Relaxed surfaces of SrRuO3 (Cmcm)

Miller indices refer to the conventional cell with roughly a = 3.2 Å, b = 10.3 Å, c = 7.4 Å. A slab's termination, or an adsorbate's site, needn't be the most stable one. Unless it was free, the lattice is the bulk crystal's, which may come from another functional.

A (130) slab (36 O, 12 Ru and 12 Sr atoms), relaxed in r2SCAN:
60
Lattice="6.9963 0 0 0 7.4581 0 0 0 28.2106" pbc="T T F"
Sr 0.317 5.593 7.722
O 4.794 5.594 7.838
O 2.452 4.062 8.058
O 2.452 7.125 8.057
Ru 4.333 3.775 8.386
Ru 4.334 7.411 8.386
O 6.406 0.264 8.618
Sr 1.317 1.865 8.615
O 3.953 1.865 8.586
O 6.405 3.464 8.619
Sr 2.493 5.594 10.069
O 0.017 5.594 10.215
O 4.632 4.061 10.285
O 4.632 7.127 10.285
Ru 6.608 0.01 10.615
Ru 6.608 3.719 10.615
O 1.576 0.352 10.938
O 1.576 3.378 10.938
O 6.143 1.865 10.998
Sr 3.578 1.865 11.151
Sr 4.761 5.594 12.384
O 6.798 4.065 12.642
O 2.216 5.594 12.569
O 6.798 7.123 12.642
Ru 1.792 0.002 12.949
Ru 1.792 3.727 12.949
O 3.792 0.332 13.236
O 3.792 3.398 13.236
O 1.373 1.865 13.345
Sr 5.823 1.865 13.505
Sr 6.97 5.594 14.705
O 4.424 5.594 14.866
O 2.005 4.061 14.974
O 2.005 7.127 14.974
Ru 4.005 3.731 15.262
Ru 4.005 7.456 15.262
O 5.995 0.336 15.569
O 3.581 1.865 15.641
O 5.995 3.393 15.569
Sr 1.036 1.865 15.827
Sr 2.219 5.594 17.06
O 6.651 5.594 17.213
O 4.221 4.081 17.273
O 4.221 7.107 17.273
Ru 6.185 3.739 17.596
Ru 6.185 7.448 17.596
O 1.165 0.332 17.925
O 1.165 3.398 17.925
O 5.78 1.865 17.995
Sr 3.304 1.865 18.141
O 6.388 3.993 19.592
O 1.844 5.594 19.624
Sr 4.48 5.594 19.595
O 6.388 7.193 19.592
Ru 1.464 0.046 19.825
Ru 1.463 3.682 19.825
O 3.345 0.333 20.153
O 3.345 3.396 20.153
O 1.003 1.865 20.373
Sr 5.48 1.864 20.488

A (132) slab (36 O, 12 Ru and 12 Sr atoms), relaxed in r2SCAN:
60
Lattice="6.9963 0 0 2.5986 8.7926 0 0 0 26.5872" pbc="T T F"
O 8.658 8.331 7.25
O 4.142 2.646 7.775
Sr 1.717 2.697 7.838
O 2.717 4.81 8.392
O 6.703 3.888 8.451
Ru 4.633 4.274 8.481
Ru 2.647 8.759 8.582
Sr 7.615 6.201 8.668
O 1.98 0.044 8.762
O 5.133 6.104 9.043
O 6.431 1.348 9.726
Sr 3.932 1.268 9.825
O 2.867 7.433 9.997
Ru 6.964 3.172 10.346
O 4.985 3.582 10.273
Ru 4.849 7.485 10.295
O 1.936 2.676 10.398
O 6.857 7.647 10.676
Sr 2.892 5.048 10.855
O 7.416 4.98 10.927
O 1.814 0.14 11.627
Sr 6.21 0.039 11.85
O 5.032 6.193 11.861
O 7.179 2.376 12.224
Ru 2.182 1.907 12.305
Ru 7.015 6.32 12.288
O 4.186 1.495 12.391
Sr 5.116 3.819 12.842
O 2.012 6.436 12.779
O 2.575 3.699 13.001
O 6.616 7.72 13.587
Sr 4.075 7.6 13.746
O 7.179 4.983 13.81
O 2.407 1.132 14.197
Ru 4.41 0.72 14.283
Ru 2.176 5.099 14.3
O 6.41 0.251 14.364
Sr 7.379 2.587 14.738
O 4.159 5.226 14.727
O 4.779 2.486 14.962
Sr 6.299 6.371 15.734
O 8.772 6.439 15.661
O 2.335 3.772 15.913
Ru 9.224 8.247 16.243
O 7.255 8.743 16.191
Ru 4.343 3.934 16.294
O 4.206 7.837 16.315
O 6.324 3.986 16.591
Sr 2.661 1.358 16.763
O 7.158 1.278 16.863
O 4.058 5.315 17.546
O 4.613 2.582 17.826
Sr 1.576 5.218 17.92
Ru 6.545 2.66 18.006
Ru 4.558 7.145 18.108
O 2.488 7.531 18.138
O 6.474 6.608 18.196
Sr 7.473 8.722 18.75
O 5.049 8.773 18.813
O 7.53 3.088 19.339

A (134) slab (48 O, 16 Ru and 16 Sr atoms), relaxed in r2SCAN:
80
Lattice="6.9963 0 0 -1.7991 11.9318 0 0 0 28.0101" pbc="T T F"
O -0.304 6.377 7.738
O 5.046 3.098 7.898
Sr 4.224 6.285 7.919
O 2.262 7.294 8.835
Ru 0.183 7.661 8.979
Ru 5.266 1.816 9.096
O 5.263 8.157 9.057
O 0.147 1.535 9.242
Sr -0.247 4.466 9.178
O 2.161 4.511 9.201
Sr 3.129 9.372 9.866
O 3.461 11.847 9.862
O 4.573 5.455 10.243
O 0.632 9.173 10.157
Ru 2.551 5.924 10.342
O 0.561 6.409 10.438
Ru -1.681 11.874 10.487
O 4.365 2.562 10.581
Sr 1.899 2.609 10.746
O 0.215 11.907 10.814
O 5.315 10.145 11.353
Sr 5.442 7.583 11.472
O 2.952 7.451 11.583
O -0.199 3.663 11.693
Ru 4.812 4.147 11.81
Ru 0.392 10.063 11.791
O 2.821 4.576 11.9
Sr 4.018 0.66 12.206
O 6.487 0.868 12.195
O 2.363 10.055 12.24
O 0.575 8.323 12.826
Sr 0.727 5.767 12.927
O 5.214 5.604 13.011
O 2 1.852 13.202
Ru 0.015 2.338 13.269
O 4.98 2.802 13.318
Ru 2.581 8.286 13.269
O -0.047 10.949 13.515
O 4.578 8.261 13.744
Sr 4.406 10.805 13.69
Sr 2.958 3.976 14.344
O 2.792 6.513 14.261
O 0.389 3.81 14.499
O 4.175 0.047 14.672
Ru 2.172 0.472 14.716
O 0.211 0.972 14.823
Ru 4.791 6.486 14.751
O 2.164 9.163 14.989
Sr -0.357 8.99 15.095
O -0.197 6.458 15.172
Sr 5.19 2.185 15.786
O 4.988 4.711 15.774
O 2.692 1.986 15.885
O 4.56 10.196 16.126
Ru -0.009 4.696 16.22
Ru 2.569 10.628 16.209
O 0.575 11.097 16.295
O 4.419 7.326 16.427
Sr 1.927 7.175 16.54
O 2.003 4.598 16.633
O 0.176 2.894 17.147
Sr 0.278 0.268 17.295
O 4.812 0.257 17.375
Ru 2.102 2.798 17.461
O -0.172 8.388 17.574
Ru 4.831 8.856 17.679
O 2.809 9.33 17.797
O -0.262 5.609 17.851
Sr 4.237 5.354 18.116
O 3.92 2.895 18.258
O 2.136 1.188 18.666
O 5.247 10.26 18.813
Sr 0.657 10.357 18.802
Ru 4.057 1.044 18.948
O 2.112 6.572 18.949
Ru 0.196 7.114 19.02
O 5.13 7.457 19.165
Sr 3.154 8.35 20.101
O 0.716 8.43 20.238
O 4.71 0.415 20.37

A (011) slab (48 O, 16 Ru and 16 Sr atoms), relaxed in r2SCAN:
80
Lattice="6.4052 0 0 -3.2031 12.6143 0 0 0 26.7568" pbc="T T F"
O -0.001 8.86 7.785
O 3.202 8.86 7.785
O -1.602 11.283 7.962
O 1.601 11.283 7.962
O 0 5.273 8.363
O 3.203 5.273 8.363
Sr -1.602 7.314 8.769
Sr 1.601 7.314 8.769
Ru -0.001 10.386 8.768
Ru 3.202 10.386 8.768
Ru 1.602 4.172 8.898
Ru 4.804 4.172 8.898
Sr 1.602 0.882 9.044
Sr 4.804 0.882 9.044
O 0 2.855 9.057
O 3.203 2.855 9.057
O -1.602 9.625 9.854
O 1.601 9.625 9.854
O 0 12.009 10.112
O 3.202 12.009 10.112
O 1.601 4.624 10.738
O 4.804 4.624 10.738
O 0 7.065 10.793
O 3.202 7.065 10.793
O 1.601 1.221 11.461
O 4.804 1.221 11.461
Ru 1.601 6.296 11.805
Ru 4.804 6.296 11.805
Sr -0.001 9.475 11.829
Sr 3.202 9.475 11.829
Sr 0 3.11 11.945
Sr 3.203 3.11 11.945
Ru 0 12.611 11.938
Ru 3.202 12.611 11.938
O -1.602 11.424 12.388
O 1.601 11.424 12.388
O 0 5.494 12.82
O 3.202 5.494 12.82
O -1.602 7.858 12.967
O 1.601 7.858 12.967
O 0 0.654 13.789
O 3.203 0.654 13.789
O 1.601 3.018 13.937
O 4.804 3.018 13.937
O 0 9.702 14.369
O 3.202 9.702 14.369
Sr 1.601 5.402 14.812
Sr 4.804 5.402 14.812
Ru -1.602 8.515 14.819
Ru 1.601 8.515 14.819
Sr -1.601 11.651 14.928
Sr 1.601 11.651 14.928
Ru 0 2.216 14.952
Ru 3.203 2.216 14.952
O 0 7.291 15.296
O 3.202 7.291 15.296
O 1.601 1.447 15.964
O 4.804 1.447 15.964
O 0 3.888 16.019
O 3.202 3.888 16.019
O -1.602 9.117 16.645
O 1.601 9.117 16.645
O 0 11.501 16.903
O 3.202 11.501 16.903
O 1.601 5.657 17.7
O 4.803 5.657 17.7
Sr -0.001 7.63 17.713
Sr 3.202 7.63 17.713
Ru -0.001 4.34 17.858
Ru 3.202 4.34 17.858
Sr 0 1.198 17.988
Sr 3.203 1.198 17.988
Ru -1.601 10.74 17.989
Ru 1.601 10.74 17.989
O 1.601 3.239 18.394
O 4.803 3.239 18.394
O 0 9.843 18.795
O 3.202 9.843 18.795
O -1.601 12.266 18.972
O 1.601 12.266 18.972

A (131) slab (60 O, 20 Ru and 20 Sr atoms), relaxed in r2SCAN with the first 38 atoms held:
100
Lattice="6.9963 0 0 2.5986 15.6263 0 0 0 26.0032" pbc="T T F"
Ru 4.398 5.731 11.235
Ru 9.195 13.545 11.235
O 6.396 5.956 11.635
O 4.197 13.769 11.635
O 4.598 1.89 12.145
O 2.399 9.703 12.145
O 3.984 7.395 12.164
O 8.781 15.208 12.164
Ru 6.597 1.478 12.347
Sr 2.551 3.432 12.345
Sr 1.447 7.337 12.349
Ru 4.398 9.291 12.347
Sr 7.348 11.245 12.345
Sr 6.245 15.15 12.349
O 1.599 1.066 12.548
O 7.01 3.374 12.529
O 6.396 8.879 12.548
O 4.812 11.187 12.529
O 4.598 4.813 13.058
O 2.399 12.626 13.058
Ru 6.597 5.038 13.458
Ru 4.398 12.851 13.458
O 1.599 5.262 13.858
O 6.396 13.075 13.858
O 6.797 1.196 14.368
O 6.183 6.701 14.387
O 4.598 9.009 14.368
O 3.984 14.514 14.387
Ru 1.799 0.784 14.569
Sr 4.75 2.738 14.567
Sr 3.646 6.643 14.571
Ru 6.597 8.597 14.569
Sr 2.551 10.551 14.567
Sr 8.444 14.456 14.571
O 3.798 0.372 14.771
O 2.213 2.68 14.752
O 1.599 8.185 14.771
O 7.01 10.493 14.752
O 1.563 1.1 7.646
O 6.361 8.913 7.646
O 7.128 3.309 7.826
O 4.929 11.122 7.826
Sr 6.1 1.11 7.905
O 2.597 4.816 7.943
Sr 5.099 4.774 7.901
Sr 3.901 8.923 7.905
Sr 2.9 12.587 7.901
O 7.395 12.629 7.943
Ru 2.034 2.83 8.013
Ru 6.831 10.643 8.013
O 4.124 2.464 8.114
O 1.926 10.277 8.114
O 7.26 6.095 8.75
O 5.061 13.908 8.75
Ru 2.109 6.262 9.054
Ru 6.906 14.075 9.054
O 4.218 6.619 9.348
O 9.016 14.432 9.348
O 3.961 0.259 9.912
O 2.389 2.595 9.913
O 1.762 8.072 9.912
O 7.187 10.408 9.913
Sr 1.443 0.168 9.994
Sr 6.241 7.981 9.994
Ru 4.364 2.138 10.116
Ru 2.165 9.951 10.116
Sr 7.256 4.076 10.185
Sr 5.057 11.889 10.185
O 6.361 1.724 10.322
O 4.775 4.066 10.292
O 4.162 9.537 10.322
O 2.576 11.879 10.292
O 2.441 5.511 10.826
O 7.239 13.325 10.826
O 6.756 4.141 15.346
O 4.557 11.955 15.346
Ru 1.742 4.372 15.692
Ru 6.539 12.185 15.692
O 3.744 4.548 16.04
O 8.542 12.361 16.04
O 2.033 0.465 16.584
O 6.831 8.278 16.584
Ru 4.059 0.02 16.683
O 1.381 6.026 16.668
Ru 1.86 7.833 16.683
O 6.179 13.839 16.668
Sr 7.126 1.912 16.887
O 4.601 1.993 16.948
Sr 5.889 5.983 16.942
O 3.752 7.523 16.907
Sr 4.928 9.725 16.887
O 2.402 9.806 16.948
Sr 3.69 13.796 16.942
O 8.549 15.336 16.907
O 1.899 3.561 17.556
O 6.696 11.374 17.556
Ru 3.764 3.505 17.685
Ru 8.561 11.319 17.685
O 4.821 4.356 18.773
O 2.622 12.169 18.773

A (152) slab (48 O, 16 Ru and 16 Sr atoms), relaxed in r2SCAN:
80
Lattice="9.1686 0 0 4.2206 8.4951 0 0 0 27.1035" pbc="T T F"
O 8.539 1.997 7.491
Sr 10.098 8.127 7.699
O 3.642 0.362 7.845
O 5.289 7.359 7.826
O 10.774 4.481 8.007
Ru 9.87 2.841 8.319
Ru 7.031 6.966 8.261
Sr 4.045 5.295 8.43
O 8.912 6.353 8.543
O 6.481 5.098 8.553
Sr 6.778 2.773 9.205
O 4.271 3.083 9.346
O 1.667 1.727 9.464
O 11.489 7.145 9.476
Ru 3.592 1.226 9.634
Ru 10.231 5.515 9.653
O 9.082 3.872 9.8
O 5.487 0.678 9.856
O 7.085 7.867 9.987
Sr 4.54 8.196 10.032
O 2.33 4.542 10.832
Sr 7.339 5.426 10.88
O 4.825 5.874 10.904
O 7.868 1.389 11.1
Ru 4.139 3.96 11.206
Ru 10.842 8.253 11.166
O 9.604 6.645 11.261
O 3.48 2.068 11.539
O 5.998 3.41 11.533
Sr 10.114 2.499 11.682
O 12.048 7.296 12.381
Sr 7.914 8.165 12.417
O 1.197 0.105 12.462
O 5.956 0.836 12.745
Ru 7.187 2.478 12.742
O 8.423 4.117 12.766
Ru 4.699 6.716 12.763
O 4.001 4.806 13.064
Sr 10.673 5.275 13.138
O 6.525 6.148 13.164
O 8.404 1.526 13.939
Sr 4.256 2.398 13.966
O 1.76 2.867 14.039
Ru 1.062 0.957 14.341
O 6.506 3.556 14.338
Ru 7.742 5.196 14.362
O 8.973 6.837 14.359
O 4.563 7.568 14.642
O 2.881 0.377 14.722
Sr 11.236 8.004 14.687
Sr 4.815 5.174 15.422
O 8.931 4.263 15.571
O 11.449 5.605 15.565
O 5.325 1.028 15.843
Ru 10.79 3.713 15.897
Ru 8.308 7.915 15.938
O 7.061 6.284 16.004
O 0.935 1.799 16.199
Sr 7.59 2.247 16.224
O 3.43 3.131 16.271
Sr 5.441 7.972 17.072
O 12.064 8.301 17.117
O 9.442 6.995 17.247
O 5.847 3.801 17.304
Ru 4.698 2.159 17.45
Ru 11.337 6.447 17.47
O 3.44 0.528 17.628
O 4.093 5.946 17.64
O 10.658 4.59 17.758
Sr 8.151 4.9 17.898
O 6.017 1.32 18.561
O 8.448 2.575 18.551
Sr 1.715 2.378 18.673
Ru 7.898 0.707 18.842
Ru 5.059 4.832 18.785
O 4.155 3.192 19.097
O 0.471 0.314 19.278
O 11.287 7.311 19.258
Sr 9.052 8.042 19.405
O 6.391 5.675 19.613

A (111) slab (48 O, 16 Ru and 16 Sr atoms), relaxed in r2SCAN:
80
Lattice="9.1686 0 0 4.0838 9.3752 0 0 0 26.7075" pbc="T T F"
O 6.872 3.576 7.859
O 8.578 1.227 7.985
O 12.073 8.047 8.023
O 5.927 6.155 8.128
Ru 10.436 7.417 8.414
O 10.224 5.586 8.621
O 3.663 1.082 8.798
Sr 6.13 1.469 8.854
Sr 9.54 3.312 8.852
Sr 6.981 8.181 8.888
Sr 3.742 5.732 9.013
Ru 6.673 4.758 9.145
Ru 13.138 9.309 9.143
O 9.349 8.236 9.661
O 2.766 3.44 9.803
O 1.137 1.285 10.01
O 7.797 6.054 10.003
O 4.752 7.755 10.258
Ru 3.011 1.668 10.439
O 7.363 3.109 10.364
Ru 9.629 6.244 10.595
O 7.9 0.05 10.723
O 5.442 4.736 10.663
O 4.919 2.029 10.992
O 11.555 6.622 11.057
O 7.244 9.223 11.383
O 9.746 4.508 11.52
Sr 9.024 2.135 11.922
Ru 6.092 3.272 11.94
Sr 6.449 6.864 11.932
Ru 3.507 7.934 11.919
Sr 9.736 9.198 11.914
Sr 3.12 4.481 12.002
O 2.361 2.082 12.382
O 8.969 6.747 12.433
O 4.741 9.229 12.747
O 7.248 4.584 12.818
O 6.744 1.786 13.136
O 4.202 6.469 13.16
Ru 2.478 0.265 13.291
Ru 9.089 4.924 13.405
O 11.449 8.096 13.536
O 4.823 3.403 13.56
O 4.319 0.606 13.878
O 10.91 5.335 13.949
O 9.207 3.108 14.314
O 6.682 7.817 14.263
Sr 8.447 0.708 14.695
Ru 5.475 1.917 14.757
Sr 2.543 3.054 14.774
Sr 5.915 5.366 14.782
Ru 2.976 6.63 14.777
Sr 9.202 7.701 14.764
O 1.821 0.681 15.176
O 8.407 5.342 15.313
O 4.096 7.942 15.64
O 6.648 3.16 15.704
O 6.125 0.453 16.033
O 3.667 5.139 15.974
Ru 6.022 8.321 16.101
O 4.204 2.08 16.332
Ru 8.556 3.521 16.257
O 10.899 6.809 16.438
O 10.43 3.905 16.686
O 7.853 8.511 16.693
O 8.801 1.749 16.893
O 6.301 6.329 17.036
Ru 4.894 0.431 17.551
Ru 2.513 5.255 17.553
Sr 11.909 8.832 17.683
Sr 2.027 1.878 17.844
Sr 5.437 3.72 17.842
Sr 8.67 6.384 17.808
O 7.904 4.107 17.898
O 5.427 8.978 18.076
Ru 5.214 7.147 18.283
O 9.724 8.409 18.568
O 2.99 3.962 18.711
O 3.577 6.518 18.674
O 4.697 1.613 18.837

A (114) slab (48 O, 16 Ru and 16 Sr atoms), relaxed in r2SCAN:
80
Lattice="5.3328 0 0 -1.4857 14.3153 0 0 0 27.95" pbc="T T F"
O 3.106 13.93 7.119
O 2.839 5.671 7.761
Sr 3.092 3.041 7.996
O 3.299 10.561 8.308
O 0.231 3.653 8.523
Ru 0.012 0.082 8.551
Ru 2.158 7.122 8.63
Sr 0.342 10.985 8.634
O 1.598 1.247 8.766
O 1.284 8.866 9.143
O 3.707 8.001 9.286
O 4.546 1.495 9.649
Sr 4.395 5.455 9.709
O -0.799 13.058 9.752
Ru 2.938 9.797 9.911
Ru 0.879 2.688 9.987
O 1.289 6.303 10.101
O 2.578 3.784 10.282
Sr 1.378 13.969 10.4
O 2.186 11.579 10.602
O -0.745 10.594 10.826
Sr -0.009 8.147 11.231
O 0.247 4.076 11.35
O 1.479 1.487 11.494
Ru 3.855 12.359 11.538
Ru 1.924 5.215 11.65
O 2.394 8.91 11.692
O 3.58 6.367 11.921
Sr 3.837 2.285 12.003
O 3.158 14.167 12.209
O 0.177 13.185 12.436
Sr 0.961 10.748 12.735
O 1.222 6.648 12.892
Ru 0.963 0.675 13.145
O 2.491 4.096 13.116
Ru 2.88 7.836 13.188
O 3.304 11.549 13.216
O -0.778 8.973 13.501
Sr 4.821 4.899 13.633
O 0.265 2.461 13.884
O 2.62 1.478 14.064
Sr 1.911 13.355 14.315
O 2.177 9.281 14.447
O 3.428 6.705 14.732
Ru 1.922 3.264 14.803
Ru 3.852 10.419 14.759
O -1.092 14.158 14.832
O 0.177 11.606 15.055
Sr 0.438 7.506 15.213
O 1.222 5.069 15.512
O 3.574 4.087 15.739
Sr 4.381 1.654 15.945
O 3.152 11.887 16.026
O 4.338 9.344 16.256
Ru -0.525 13.04 16.298
Ru 2.877 5.895 16.409
O 1.405 2.452 16.454
O 1.152 14.179 16.598
Sr 1.408 10.108 16.717
O 2.144 7.661 17.122
O 4.546 6.675 17.346
Sr 0.021 4.286 17.548
O 0.307 0.155 17.666
O 0.11 11.951 17.847
Ru 2.005 1.251 17.961
Ru 3.794 8.458 18.037
O 2.199 5.196 18.196
Sr 2.337 12.8 18.239
O 3.671 2.444 18.299
O 3.025 10.253 18.662
O 0.116 9.389 18.805
O 1.286 2.692 19.182
Sr 1.057 7.269 19.313
Ru -0.759 11.133 19.318
O 2.654 0.286 19.425
Ru 2.872 3.858 19.397
O 3.433 7.693 19.639
Sr 5.125 0.898 19.952
O 3.892 12.583 20.187
O 3.626 4.325 20.829

A (112) slab (36 O, 12 Ru and 12 Sr atoms), relaxed in r2SCAN:
60
Lattice="5.3328 0 0 1.9236 9.641 0 0 0 29.843" pbc="T T F"
O 5.658 4.018 7.609
O 5.634 7.681 7.68
O 3.611 2.342 8.068
Sr 2.596 4.467 8.066
Ru 5.126 2.967 8.983
Ru 6.368 7.69 9.192
Sr 2.326 0.897 9.473
O 2.605 8.718 9.777
O 1.652 6.02 9.897
O 1.642 3.352 10.078
O 4.734 1.508 10.347
O 4.662 4.377 10.259
O 5.578 8.682 10.696
Sr 3.843 6.704 10.799
Ru 5.319 0.052 11.414
Ru 0.976 4.788 11.356
Sr 3.352 2.865 11.941
O 1.648 0.995 12.054
O 2.472 8.076 12.427
O 2.633 5.287 12.46
O 5.617 6.293 12.577
O 5.727 3.485 12.684
O 4.625 0.965 13.102
Sr 4.817 8.689 13.165
Ru 1.926 6.761 13.73
Ru 0.96 1.945 13.754
Sr 4.348 4.829 14.308
O 2.621 2.934 14.417
O 1.508 0.399 14.803
O 3.582 7.239 14.852
O 1.375 5.417 15.039
O 6.557 8.218 14.99
O 5.594 2.882 15.425
Sr 3.867 0.988 15.535
Ru 1.922 3.871 16.089
Ru 2.88 8.696 16.113
O 3.59 4.852 16.74
Sr 5.321 6.768 16.678
O 2.488 2.332 17.159
O 4.522 9.164 17.265
O 0.249 0.529 17.383
O 2.334 7.382 17.415
O 1.234 4.821 17.788
Sr 4.863 2.952 17.902
Ru 2.896 5.764 18.428
Ru 1.906 1.029 18.487
Sr 6.296 8.753 19.044
O 4.561 6.776 19.147
O 3.48 4.308 19.496
O 3.553 1.44 19.584
O 1.24 2.464 19.764
O 3.153 9.437 19.946
O 2.201 6.74 20.065
Sr 5.889 4.919 20.37
Ru 3.77 7.767 20.65
Ru 3.089 2.849 20.86
Sr 0.286 1.349 21.776
O 4.604 3.474 21.775
O 2.557 1.799 22.234
O 4.505 7.777 22.162

A (131) slab (60 O, 20 Ru and 20 Sr atoms), relaxed in r2SCAN:
100
Lattice="6.9963 0 0 2.5986 15.6263 0 0 0 26.5131" pbc="T T F"
O 7.189 15.015 7.91
O 2.514 7.165 8.189
Ru 5.424 15.211 8.291
O 1.638 0.97 8.463
Sr 3.945 9.02 8.639
O 6.392 8.968 8.551
O 4.991 11.228 8.721
Sr 2.901 12.595 8.731
Sr 6.131 1.107 8.765
O 7.29 3.261 8.753
Sr 5.195 4.846 8.796
O 2.709 4.706 8.928
Ru 6.895 10.675 8.932
O 4.195 2.477 9.046
Ru 2.164 2.939 8.966
O 1.961 10.33 9.023
O 7.386 12.557 9.046
O 7.364 6.067 9.693
O 4.977 14.017 9.695
Ru 2.23 6.417 9.805
Ru 7.081 14.186 9.919
O 4.253 6.625 10.24
O 9.036 14.471 10.241
Sr 6.262 7.982 10.849
O 1.805 8.098 10.806
O 7.222 10.386 10.833
O 4.013 0.285 10.898
O 2.41 2.53 10.856
Ru 2.211 9.98 11.007
Sr 1.374 0.24 11.11
Ru 4.408 2.157 11.074
Sr 5.112 11.923 11.08
O 4.835 4.083 11.172
Sr 7.342 4.113 11.155
O 4.199 9.574 11.201
O 2.618 11.918 11.169
O 6.381 1.763 11.266
O 2.418 5.478 11.721
O 7.207 13.325 11.733
Ru 4.411 5.725 12.113
Ru 9.213 13.545 12.137
O 6.394 5.965 12.585
O 4.202 13.779 12.584
O 3.983 7.409 12.999
O 2.405 9.696 13.038
O 8.799 15.22 13.043
O 4.605 1.906 13.113
Sr 1.431 7.314 13.169
Ru 4.408 9.275 13.209
Ru 6.588 1.498 13.307
Sr 2.569 3.459 13.346
Sr 7.341 11.225 13.262
Sr 6.254 15.175 13.254
O 6.391 8.868 13.403
O 1.595 1.078 13.478
O 7.014 3.365 13.517
O 4.795 11.18 13.473
O 4.603 4.808 13.93
O 2.396 12.621 13.931
Ru 6.586 5.049 14.403
Ru 4.381 12.855 14.378
O 1.582 5.295 14.794
O 6.388 13.074 14.78
O 4.615 9.01 15.25
O 6.798 1.199 15.315
O 6.161 6.69 15.343
O 3.981 14.482 15.346
Sr 3.654 6.661 15.361
Ru 6.588 8.616 15.442
Sr 2.625 10.533 15.406
Sr 8.483 14.476 15.436
Ru 1.79 0.794 15.509
O 6.982 10.488 15.62
O 3.775 0.388 15.683
O 2.195 2.675 15.71
Sr 4.735 2.792 15.666
O 1.59 8.244 15.66
O 6.744 4.148 16.276
O 4.558 11.929 16.273
Ru 6.514 12.214 16.595
Ru 1.77 4.356 16.711
O 3.633 4.706 16.822
O 8.62 12.383 16.82
O 2.039 0.443 17.493
Ru 1.837 7.835 17.55
O 6.802 8.296 17.469
O 6.211 13.845 17.462
Ru 4.101 0.1 17.585
O 1.292 6.068 17.587
Sr 5.802 5.927 17.72
O 3.708 7.511 17.762
Sr 4.866 9.665 17.752
Sr 3.697 13.804 17.785
O 8.604 15.173 17.796
Sr 7.052 1.754 17.877
O 4.604 1.806 17.964
O 2.364 9.802 18.051
Ru 8.173 11.188 18.224
O 1.486 3.609 18.328
O 6.407 11.385 18.601

A (110) slab (24 O, 8 Ru and 8 Sr atoms), relaxed in r2SCAN:
40
Lattice="5.3328 0 0 0 7.4581 0 0 0 26.8762" pbc="T T F"
O 3.67 3.893 7.788
O 3.669 7.294 7.789
Sr 2.341 1.865 8.052
O 0.282 5.594 8.673
Ru 5.107 3.767 8.932
Ru 5.107 7.421 8.932
O 4.689 1.865 9.041
Sr 2.629 5.594 9.308
O 1.616 0.34 10.007
O 1.616 3.389 10.007
O 4.653 4.036 10.805
O 4.653 7.151 10.806
Sr 3.326 1.864 11.167
O 1.499 5.594 11.695
Ru 0.963 0.004 11.915
Ru 0.964 3.725 11.915
O 0.406 1.865 12.108
Sr 3.827 5.594 12.632
O 2.622 0.338 13.064
O 2.622 3.391 13.065
O 0.264 4.067 13.812
O 0.264 7.121 13.812
Sr 4.391 1.865 14.244
O 2.479 5.594 14.769
Ru 1.922 3.733 14.961
Ru 1.922 7.454 14.961
O 1.386 1.865 15.181
Sr 4.892 5.594 15.709
O 3.565 0.307 16.071
O 3.566 3.422 16.071
O 1.269 4.069 16.87
O 1.269 7.118 16.869
Sr 0.256 1.865 17.568
O 3.529 5.594 17.835
Ru 3.111 0.038 17.944
Ru 3.111 3.692 17.944
O 2.604 1.865 18.203
Sr 0.545 5.594 18.824
O 4.548 0.164 19.088
O 4.549 3.565 19.087
